Relaxed surfaces of CaYO4 (Cm)

Miller indices refer to the conventional cell with roughly a = 6.8 Å, b = 3.8 Å, c = 6.7 Å, beta = 95.6°. A slab's termination, or an adsorbate's site, needn't be the most stable one. Unless it was free, the lattice is the bulk crystal's, which may come from another functional.

A (010) slab (6 Ca, 24 O and 6 Y atoms), relaxed in r2SCAN:
36
Lattice="6.678 0 0 0.761 6.7366 0 0 0 24.5779" pbc="T T F"
O 2.939 4.281 6.851
O 6.359 2.302 7.629
Y 4.315 2.471 7.712
Ca 6.582 0.078 7.789
O 4.294 0.367 7.782
O 2.644 5.205 7.763
O 1.775 0.66 9.406
Y 4.532 5.824 9.428
O 2.343 1.859 9.525
Ca 6.996 3.334 9.536
O 4.546 3.576 9.544
O 6.718 5.561 9.493
O 4.13 0.172 11.339
O 2.148 3.936 11.334
O 6.308 2.147 11.355
Y 4.153 2.382 11.38
O 2.695 5.145 11.42
Ca 7.336 6.635 11.378
O 1.767 0.568 13.242
O 2.315 1.777 13.158
Ca 6.956 3.267 13.198
O 4.511 3.539 13.237
O 6.688 5.515 13.221
Y 4.533 5.75 13.196
O 4.165 0.207 15.032
O 2.722 5.224 15.049
Ca 7.376 6.701 15.04
O 6.337 2.192 15.083
Y 4.152 2.455 15.147
O 2.154 4.025 15.167
O 2.264 1.836 16.813
Ca 6.962 3.445 16.787
O 4.674 3.734 16.793
O 6.739 5.669 16.946
Y 4.695 5.838 16.864
O 2.559 0.912 17.726

A (11-2) slab (10 Ca, 40 O and 10 Y atoms), relaxed in r2SCAN with the first 24 atoms held:
60
Lattice="7.7288 0 0 3.5072 9.0479 0 0 0 27.3311" pbc="T T F"
Ca 2.064 2.225 12.105
Ca 5.929 2.225 12.105
O 3.714 0.096 12.425
O 7.579 0.096 12.425
O 3.999 3.336 12.519
O 7.864 3.336 12.519
O 4.148 6.247 12.816
O 8.012 6.247 12.816
O 0.955 0.195 13.158
O 4.819 0.195 13.158
Y 6.077 7.126 13.441
Y 9.942 7.126 13.441
Ca 4.146 4.438 14.492
Ca 8.011 4.438 14.492
O 1.932 2.309 14.812
O 5.797 2.309 14.812
O 2.217 5.549 14.906
O 6.082 5.549 14.906
O 6.23 8.46 15.203
O 10.094 8.46 15.203
O 3.037 2.408 15.545
O 6.902 2.408 15.545
Y 0.788 0.291 15.829
Y 4.652 0.291 15.829
O 3.043 4.608 7.472
O 6.908 4.607 7.473
O 3.918 1.703 8.234
O 7.782 1.703 8.234
O 4.024 4.86 8.213
O 7.89 4.859 8.213
Y 1.986 2.516 8.685
Y 5.851 2.516 8.686
Ca 0.061 0.021 9.839
Ca 3.926 0.021 9.838
O 5.066 6.935 10.059
O 8.932 6.935 10.061
O 1.983 1.023 10.23
O 5.847 1.023 10.23
O 2.046 3.991 10.368
O 5.91 3.991 10.368
O 6.258 6.983 10.653
O 10.121 6.983 10.659
Y 3.978 4.89 11.034
Y 7.842 4.89 11.034
Ca 6.235 6.65 16.907
Ca 10.103 6.653 16.906
O 4.077 4.706 17.376
O 7.942 4.707 17.388
O 0.93 1.771 17.459
O 4.793 1.769 17.459
O 4.309 7.88 17.453
O 8.173 7.878 17.452
Y 2.832 2.725 17.946
Y 6.694 2.724 17.947
O 5.288 4.703 18.05
O 9.153 4.708 18.054
Ca 0.914 0.305 19.196
Ca 4.777 0.303 19.196
O 2.854 1.325 19.523
O 6.718 1.323 19.523

A (11-1) slab (8 Ca, 32 O and 8 Y atoms), relaxed in r2SCAN with the first 24 atoms held:
48
Lattice="7.6399 0 0 2.4679 7.3242 0 0 0 25.9943" pbc="T T F"
O 3.103 1.828 10.634
O 4.337 5.49 10.634
O 7.776 1.993 11.22
O 9.01 5.655 11.22
Y 1.893 0.194 11.514
Y 3.127 3.856 11.514
Ca 5.245 1.105 11.619
Ca 6.478 4.767 11.619
O 8.269 2.993 11.944
O 9.503 6.655 11.944
O 4.997 3.23 12.377
O 6.231 6.892 12.377
O 1.3 0.555 13.617
O 2.534 4.217 13.617
O 5.973 0.72 14.204
O 7.207 4.382 14.204
Y 1.325 2.583 14.498
Y 2.559 6.245 14.498
Ca 4.676 3.494 14.603
Ca 5.91 7.156 14.603
O 6.466 1.72 14.928
O 7.7 5.382 14.928
O 3.195 1.957 15.361
O 4.429 5.619 15.361
O 5.007 3.113 7.796
O 6.241 6.775 7.796
O 1.844 3.162 8.204
O 3.078 6.824 8.204
Y 3.766 1.493 8.507
Y 5 5.155 8.507
Ca 6.999 2.45 8.712
Ca 8.233 6.112 8.712
O 1.082 0.567 8.839
O 2.316 4.229 8.84
O 5.632 0.861 9.458
O 6.866 4.523 9.458
O 8.288 2.948 16.547
O 9.522 6.61 16.547
Y 7.105 1.29 17.372
Y 8.339 4.952 17.372
Ca 2.765 2.24 17.652
Ca 3.999 5.903 17.652
O 5.497 3.099 17.837
O 6.729 6.762 17.83
O 4.732 0.669 17.981
O 5.967 4.331 17.984
O 1.217 0.724 18.273
O 2.451 4.387 18.273

A (100) slab (4 Ca, 16 O and 4 Y atoms, net moment 0.5 μB), relaxed in r2SCAN with the first 9 atoms held:
24
Lattice="3.7112 0 0 0 6.678 0 0 0 28.3911" pbc="T T F"
O 1.856 3.163 12.223
O 0 0.451 12.61
Y 0 4.99 12.847
Ca 1.856 1.114 13.726
O 1.856 5.342 14.005
O 0 2.979 14.387
O 0 3.543 15.591
O 1.856 0.831 15.979
Y 1.856 5.37 16.215
O 0 4.111 7.885
O 0 3.033 8.646
O 1.856 0.007 9.358
Y 1.856 4.63 9.473
Ca 0 0.732 10.326
O 0 4.919 10.665
O 1.856 2.62 11.011
Ca 0 1.541 16.999
O 0 5.748 17.357
O 1.856 3.353 17.924
O 1.856 4.032 19.123
O 0 1.289 19.226
Y 0 5.812 19.568
Ca 1.856 1.833 20.117
O 1.856 6.297 20.601

A (010) slab (10 Ca, 40 O and 10 Y atoms), relaxed in r2SCAN with the first 24 atoms held:
60
Lattice="6.678 0 0 0.761 6.7366 0 0 0 32.0002" pbc="T T F"
O 1.838 0.642 13.217
O 2.402 1.847 13.217
Ca 7.031 3.35 13.217
O 4.581 3.629 13.217
O 6.748 5.603 13.217
Y 4.609 5.839 13.217
O 4.2 0.26 15.072
O 6.368 2.234 15.072
Y 4.229 2.471 15.072
O 2.218 4.011 15.072
O 2.782 5.215 15.072
Ca 7.412 6.719 15.072
O 1.838 0.642 16.928
O 2.402 1.847 16.928
Ca 7.031 3.35 16.928
O 4.581 3.629 16.928
O 6.748 5.603 16.928
Y 4.609 5.839 16.928
O 4.2 0.26 18.783
O 6.368 2.234 18.783
Y 4.229 2.471 18.783
O 2.218 4.011 18.783
O 2.782 5.215 18.783
Ca 7.412 6.719 18.783
O 3.028 4.409 6.851
O 6.452 2.42 7.621
Y 4.409 2.592 7.695
Ca 6.67 0.196 7.803
O 4.381 0.491 7.8
O 2.73 5.327 7.767
O 1.859 0.774 9.411
Y 4.616 5.939 9.44
O 2.429 1.972 9.531
Ca 0.404 3.448 9.536
O 4.632 3.689 9.53
O 6.8 5.676 9.504
O 6.388 2.253 11.345
O 2.227 4.038 11.335
Ca 6.656 0.004 11.398
O 4.202 0.278 11.36
Y 4.238 2.488 11.354
O 2.778 5.245 11.417
O 2.397 1.877 20.58
Ca 7.036 3.372 20.603
O 4.583 3.647 20.64
Y 4.618 5.856 20.646
O 1.846 0.669 20.662
O 6.768 5.622 20.655
Ca 0.024 0.08 22.464
O 4.251 0.321 22.47
O 6.42 2.307 22.496
O 2.809 5.341 22.472
Y 4.236 2.571 22.561
O 2.239 4.142 22.589
O 2.35 1.959 24.233
Ca 7.052 3.564 24.197
O 4.762 3.859 24.201
Y 4.79 5.961 24.306
O 6.833 5.789 24.379
O 2.646 1.039 25.148
